Relaxed structures from a DFT study of these cases:
- an As dangling bond (backed by two Ga and one As) with added H near the interface of Al2O3 on As-terminated GaAs(001)
- an As dangling bond (backed by two Ga and one As) near the interface of Al2O3 on As-terminated GaAs(001)

They can include metastable forms and reference structures, such as a clean host or a free molecule. Learned potentials proposed many of the starting structures, and made any amorphous part.

A periodic cell (Al56As56Ga48H4O78), relaxed in r2SCAN:
242
Lattice="11.3358 0 0 0 11.3358 0 -0.0883 -0.3394 31.3893" pbc="T T T"
As 9.639 3.467 0.048
As 3.628 3.552 0.26
As 1.14 6.534 0.271
As 7.567 7.315 0.279
As 0.904 0.401 0.385
As 6.521 0.645 0.432
H 0.079 5.475 0.522
As 10.378 10.01 0.538
As 4.87 10.174 0.728
Ga 8.597 5.28 1.398
Ga 11.217 2.53 1.594
Ga 5.413 2.609 1.639
Ga 2.733 5.29 1.691
H 7.323 0.517 1.761
Ga 0.074 8.058 1.824
Ga 5.931 8.195 1.838
Ga 2.789 11.007 1.888
Ga 8.832 10.802 2.262
As 7.078 3.936 2.954
As 4.277 6.755 3.037
As 9.862 6.676 3.122
As 4.165 1.175 3.246
As 1.349 3.862 3.153
As 10.036 1.204 3.338
As 1.473 9.482 3.259
As 7.161 9.534 3.445
Ga 5.681 5.31 4.466
Ga 8.425 2.583 4.568
Ga 11.298 5.295 4.563
Ga 2.908 8.072 4.62
Ga 5.629 11.065 4.646
Ga 2.758 2.545 4.66
Ga 8.578 8.034 4.723
Ga 0.072 10.969 4.672
As 7.081 1.123 6.023
As 9.875 3.929 6.028
As 4.255 3.956 5.988
As 1.425 6.687 5.999
As 7.046 6.672 6.034
As 4.253 9.571 6.029
As 1.431 1.071 6.092
As 9.964 9.549 6.058
Ga 5.648 2.531 7.428
Ga 11.293 2.484 7.447
Ga 0.046 8.125 7.444
Ga 5.67 8.154 7.44
Ga 8.504 10.994 7.429
Ga 2.837 5.319 7.454
Ga 8.478 5.309 7.478
Ga 2.848 10.977 7.487
As 4.268 1.093 8.861
As 9.899 1.066 8.876
As 1.401 3.892 8.856
As 7.059 3.901 8.886
As 9.921 6.742 8.851
As 4.242 6.757 8.868
As 1.422 9.544 8.877
As 7.089 9.574 8.852
Ga 2.825 2.485 10.285
Ga 8.476 2.482 10.298
Ga -0.023 5.309 10.273
Ga 5.661 5.349 10.287
Ga 2.829 8.15 10.315
Ga 8.505 8.152 10.277
Ga -0.02 10.95 10.277
Ga 5.69 11.018 10.278
As 1.405 1.032 11.663
As 7.102 1.065 11.742
As 4.242 3.941 11.688
As 9.855 3.942 11.7
As 1.397 6.704 11.703
As 7.099 6.739 11.715
As 4.256 9.608 11.677
As 9.884 9.558 11.722
Ga 11.263 2.443 13.001
Ga 5.698 2.564 13.092
Ga 11.272 8.081 13.103
Ga 5.697 8.216 13.068
Ga 2.845 11.002 13.128
Ga 2.812 5.308 13.152
Ga 8.46 5.328 13.229
Ga 8.504 10.975 13.205
As 1.363 3.768 14.424
As 1.389 9.492 14.448
As 9.961 1.089 14.534
As 4.268 1.188 14.471
As 4.299 6.812 14.486
As 7.044 9.541 14.608
As 7.043 3.89 14.671
As 9.912 6.728 14.659
Ga 11.232 5.034 15.898
Ga 2.838 8.177 15.909
Ga 0.12 10.973 15.896
Ga 5.666 11.134 15.898
Ga 2.804 2.493 15.976
Ga 5.493 5.31 16.013
Ga 8.539 2.43 16.073
Ga 8.541 8.223 16.119
As 1.926 6.063 16.999
As 9.586 10.143 17.14
As 3.706 10.199 17.149
As 1.857 0.614 17.385
As 3.706 4.34 17.426
As 7.041 1.026 17.537
As 10.126 3.593 17.496
As 7.045 6.691 17.5
H 5.943 2.114 17.703
H 1.447 6.299 18.417
Al 8.693 5.209 18.586
Al 10.028 9.844 19.414
Al 4.232 10.262 19.501
O 9.728 6.113 19.689
Al 6.384 7.394 19.721
O 10.889 8.331 19.962
O 5.057 8.733 20.02
O 5.3 0.291 20.092
O 8.176 4.337 20.148
O 8.398 10.135 20.119
O 2.224 7.495 20.235
O 2.564 10.313 20.178
Al 7.257 0.128 20.286
O 2.714 1.987 20.271
Al 1.466 0.57 20.42
O 5.465 3.248 20.423
O 5.116 6.258 20.45
Al 1.179 9.076 20.397
O 0.051 10.656 20.412
O 8.243 1.603 20.565
Al 4.43 1.794 20.579
O 0.245 1.963 20.61
O 0.342 4.631 20.623
Al 3.931 7.554 20.71
Al 7.232 3.07 20.815
O 2.829 4.684 20.807
Al 1.534 5.913 20.783
O 7.734 7.746 20.791
Al 1.52 3.268 20.943
Al 9.875 4.759 20.924
Al 9.582 7.423 20.917
Al 4.58 4.699 21.134
Al 9.972 1.661 21.29
Al 7.858 9.238 21.862
O 9.681 3.271 22.07
O 7.191 10.922 22.118
O 9.723 6.058 22.171
O 9.593 8.904 22.151
O 1.053 9.058 22.174
O 1.757 0.618 22.291
O 4.389 1.697 22.35
O 3.752 7.717 22.445
Al 10.921 10.122 22.396
O 10.134 0.404 22.504
O 1.311 6.37 22.505
O 6.995 2.908 22.595
O 1.465 3.442 22.89
O 4.835 4.538 22.851
Al 3.391 0.391 23.027
Al 2.057 7.913 23.025
O 4.133 10.245 22.954
O 6.669 8.524 23.167
Al 4.927 8.809 23.271
Al 8.555 3.065 23.421
Al 5.436 2.605 23.452
Al 1.328 1.798 23.581
Al 1.295 5.06 23.698
Al 7.496 0.228 23.751
Al 9.52 5.941 23.895
O 8.623 1.551 24.234
O 11.182 10.322 24.204
O 6.002 0.939 24.382
O 8.476 4.516 24.367
Al 10.029 0.409 24.547
O 2.731 1.135 24.503
O 8.74 7.398 24.459
O -0.05 1.796 24.623
Al 4.588 5.065 24.585
O 11.084 5.37 24.641
O 2.743 5.611 24.584
O 8.635 10.419 24.566
O 2.042 8.485 24.681
Al 6.727 7.671 24.822
O 4.934 3.327 24.948
O 4.913 8.242 24.942
O 6.272 5.939 25.021
Al 9.104 8.894 25.344
Al 0.761 9.517 25.419
Al 7.485 4.898 25.838
Al 3.473 9.009 25.813
Al 5.61 0.369 26.024
O 4.244 10.599 25.965
Al 2.846 0.553 26.192
O 7.557 8.53 26.264
O 10.705 8.752 26.312
Al -0.041 1.982 26.409
Al 2.715 6.038 26.376
O 1.9 10.355 26.401
O 10.277 0.51 26.513
O 4.136 5.049 26.482
Al 10.805 5.123 26.471
O 8.979 5.627 26.607
Al 4.713 3.393 26.724
O 4.446 1.524 26.842
O 1.691 1.879 26.818
O 6.972 0.079 26.984
O 10.594 3.473 26.962
O 6.541 3.837 26.961
O 1.115 5.62 26.956
O 3.147 7.686 26.966
Al 7.692 8.417 27.992
Al 11.079 8.691 28.137
Al 10.297 0.31 28.29
O 3.732 3.166 28.414
Al 8.818 5.666 28.387
O 7.401 6.742 28.473
Al 1.71 2.373 28.561
Al 6.916 0.161 28.71
O 11.179 1.775 28.715
Al 6.796 3.583 28.736
O 10.531 5.524 28.675
O 1.016 7.626 28.689
O 9.37 8.628 28.657
O 0.178 10.347 28.674
Al 4.421 1.414 28.751
Al 2.941 7.713 28.759
O 8.467 4.031 28.883
Al 1.026 5.745 28.892
O 5.109 -0.218 29.023
O 6.206 1.954 29.01
O 8.777 0.009 29.143
O 2.64 0.902 29.063
Al 10.523 3.543 29.064
O 1.042 3.903 29.138
O 2.887 5.901 29.059
O 7.044 9.523 29.223
O 4.818 7.779 29.288
O 5.645 4.87 29.39
O 2.933 9.434 29.359
Al 1.744 10.748 29.543
Al 3.885 4.502 29.623
Al 6.094 6.576 29.728
Al 4.755 9.539 29.733
Al 8.708 9.741 30.018
